Relaxed surfaces of Nb2HfC2 (R3m)

Miller indices refer to the conventional cell with roughly a = 3.2 Å, c = 22.8 Å. A slab's termination, or an adsorbate's site, needn't be the most stable one. Unless it was free, the lattice is the bulk crystal's, which may come from another functional.

A (0001) slab (4 C, 2 Hf and 4 Nb atoms), relaxed in r2SCAN with the first 4 atoms held:
10
Lattice="3.2049 0 0 -1.6024 2.7755 0 0 0 27.6509" pbc="T T F"
C 0 0 11.273
Hf 1.602 0.925 12.535
Nb 0 1.85 15.115
C 0 0 16.252
Nb 0 0 7.558
C 1.602 0.925 8.623
Nb 0 1.85 9.963
Nb 1.602 0.925 17.571
C 0 1.85 18.906
Hf 0 0 20.101

A (01-15) slab (12 C, 6 Hf and 12 Nb atoms), relaxed in r2SCAN with the first 10 atoms held:
30
Lattice="3.2049 0 0 1.6024 8.9102 0 0 0 27.4095" pbc="T T F"
Hf 1.602 3.428 12.244
C 3.205 1.869 12.38
Nb 1.602 0.262 12.486
C 1.602 7.565 12.592
Nb 3.205 6.113 12.793
Hf 3.205 1.987 14.616
C 1.602 0.428 14.752
Nb 1.602 7.732 14.858
C 3.205 6.124 14.964
Nb 1.602 4.672 15.165
Hf 1.602 6.242 7.545
C 3.205 4.717 7.609
C 3.205 1.54 7.808
Nb 1.602 3.157 7.901
Nb 1.602 0.161 8.098
Hf 3.205 4.921 9.917
C 1.602 3.321 10.006
C 1.602 0.103 10.23
Nb 3.205 1.707 10.158
Nb 1.602 7.539 10.4
Hf 1.602 0.538 17.008
C 1.602 7.887 17.146
Nb 3.205 6.293 17.19
C 1.602 4.697 17.326
Nb 3.205 3.201 17.477
Nb 1.602 4.866 19.438
Hf 1.602 7.946 19.382
C 3.205 6.432 19.52
Nb 1.602 1.911 19.739
C 3.205 3.289 19.735

A (01-18) slab (12 C, 6 Hf and 12 Nb atoms), relaxed in r2SCAN with the first 10 atoms held:
30
Lattice="3.2049 0 0 0 10.6195 0 0 0 25.8075" pbc="T T F"
Nb 0 10.449 11.481
C 1.602 1.289 11.609
Nb 0 2.88 11.865
C 1.602 4.47 12.12
Hf 0 6.02 12.336
Nb 1.602 8.515 13.471
C 0 9.974 13.599
Nb 1.602 0.946 13.855
C 0 2.535 14.11
Hf 1.602 4.085 14.327
Nb 0 3.731 7.629
C 1.602 5.12 7.618
Nb 0 6.721 8.042
C 1.602 8.304 8.088
Hf 0 9.826 8.362
Nb 1.602 1.752 9.509
C 0 3.218 9.648
Nb 1.602 4.808 9.923
C 0 6.419 10.129
Hf 1.602 7.995 10.388
Nb 0 6.564 15.392
C 1.602 8.041 15.582
Nb 0 9.632 15.803
C 1.602 0.602 16.119
Hf 0 2.152 16.294
Nb 1.602 4.766 17.337
C 0 6.117 17.618
Nb 1.602 7.729 17.678
C 0 9.256 18.126
Hf 1.602 0.112 18.239

A (0 1 -1 11) slab (14 C, 7 Hf and 14 Nb atoms), relaxed in r2SCAN with the first 12 atoms held:
35
Lattice="3.2049 0 0 1.6024 12.7107 0 0 0 26.7918" pbc="T T F"
Nb 3.205 1.598 11.683
C 1.602 3.128 12.184
Nb 3.205 9.134 12.489
Hf 3.205 4.625 12.64
C 1.602 10.555 12.844
Nb 3.205 12.087 13.346
C 3.205 0.906 13.847
Nb 1.602 6.912 14.152
Hf 1.602 2.403 14.303
C 3.205 8.333 14.507
Nb 1.602 9.864 15.009
C 3.205 11.395 15.51
Nb 3.205 3.161 7.631
C 1.602 4.528 7.848
Nb 3.205 6.018 8.522
C 1.602 7.571 8.825
Nb 1.602 0.86 9.21
Hf 3.205 9.032 9.319
C 3.205 2.255 9.538
Nb 1.602 3.802 10.059
C 3.205 5.373 10.526
Nb 1.602 11.342 10.849
Hf 1.602 6.891 11.037
C 1.602 0.052 11.163
Nb 3.205 4.678 15.736
Hf 3.205 0.192 15.927
C 1.602 6.103 16.157
Nb 3.205 7.648 16.636
C 1.602 9.178 17.194
Nb 1.602 2.574 17.376
Hf 3.205 10.638 17.591
C 3.205 3.87 17.849
Nb 1.602 5.448 18.171
C 3.205 6.873 18.852
Hf 1.602 8.305 19.221
